Relaxed surfaces of ZrTi3O8 (Pca21)

Miller indices refer to the conventional cell with roughly a = 5.4 Å, b = 18.8 Å, c = 5.0 Å. A slab's termination, or an adsorbate's site, needn't be the most stable one. Unless it was free, the lattice is the bulk crystal's, which may come from another functional.

A (100) slab (64 O, 24 Ti and 8 Zr atoms), relaxed in r2SCAN with the first 32 atoms held:
96
Lattice="4.972 0 0 0 18.6858 0 0 0 25.1815" pbc="T T F"
O 0.103 16.105 6.334
O 2.673 18.659 6.371
O 0.076 2.477 6.461
O 2.964 4.772 6.483
O 0.084 7.064 6.452
O 2.935 9.361 6.453
O 0.049 11.607 6.454
O 2.916 13.944 6.489
Ti 1.562 5.929 6.98
Ti 1.493 10.48 6.986
Ti 1.415 15.028 7.03
Zr 1.458 1.197 7.35
Zr 3.809 17.339 7.392
Ti 4.105 3.639 7.471
Ti 4.01 8.201 7.459
Ti 3.953 12.762 7.464
O 0.674 4.737 7.976
O 2.435 7.15 7.965
O 0.603 9.27 7.965
O 2.383 11.702 7.967
O 0.531 13.794 7.996
O 2.193 16.265 8.09
O 2.723 2.512 8.227
O 0.204 18.581 8.195
O 2.649 18.668 9.048
O 0.186 2.527 9.056
O 4.871 7.185 9.212
O 3.123 9.27 9.219
O 4.842 11.69 9.235
O 3.09 13.792 9.23
O 4.671 16.253 9.169
O 3.201 4.722 9.275
Ti 1.567 3.749 9.638
Ti 1.504 8.21 9.578
Ti 1.479 12.686 9.575
Zr 1.257 17.436 9.938
Zr 3.76 1.391 10.085
Ti 3.971 10.449 10.349
Ti 4.025 14.944 10.314
Ti 4.019 5.983 10.365
O 0.672 4.941 10.696
O 2.373 7.015 10.682
O 0.659 9.441 10.689
O 2.35 11.512 10.674
O 0.69 13.977 10.704
O 2.177 2.476 10.833
O 0.083 0.058 10.932
O 2.613 16.154 10.968
O 2.547 0.047 11.676
O 0.162 16.213 11.725
O 4.669 2.469 11.826
O 3.17 4.95 11.952
O 4.895 7.017 11.984
O 3.165 9.42 11.983
O 4.812 11.517 12.017
O 3.139 13.956 12.036
Ti 1.533 6.025 12.336
Ti 1.493 10.405 12.317
Ti 1.559 14.993 12.291
Zr 1.29 1.397 12.586
Zr 3.735 17.434 12.692
Ti 4.082 3.772 13.022
Ti 4.051 8.256 13.164
Ti 3.851 12.563 13.152
O 0.755 4.72 13.392
O 2.336 11.62 13.413
O 2.483 7.14 13.461
O 0.679 9.302 13.491
O 0.398 13.977 13.48
O 0.058 0.077 13.584
O 2.699 2.534 13.596
O 2.26 16.128 13.615
O 0.255 2.536 14.428
O 2.552 18.679 14.357
O 4.58 16.48 14.458
O 3.239 4.692 14.672
O 0.112 7.101 14.703
O 3.27 9.144 14.758
O 4.824 11.88 14.819
O 2.713 13.714 14.918
Ti 0.913 13.359 15.122
Zr 3.831 1.305 15.243
Ti 1.645 3.672 15.184
Zr 1.126 17.555 15.245
Ti 1.797 8.047 15.291
Ti 3.482 15.341 15.396
Ti 4.198 5.88 15.667
Ti 4.405 10.247 15.848
O 2.531 2.488 16.222
O 0.587 4.727 16.237
O 0.019 14.49 16.172
O 0.04 0.107 16.3
O 2.804 6.886 16.323
O 0.899 9.147 16.331
O 2.403 16.374 16.335
O 3.56 10.759 17.132
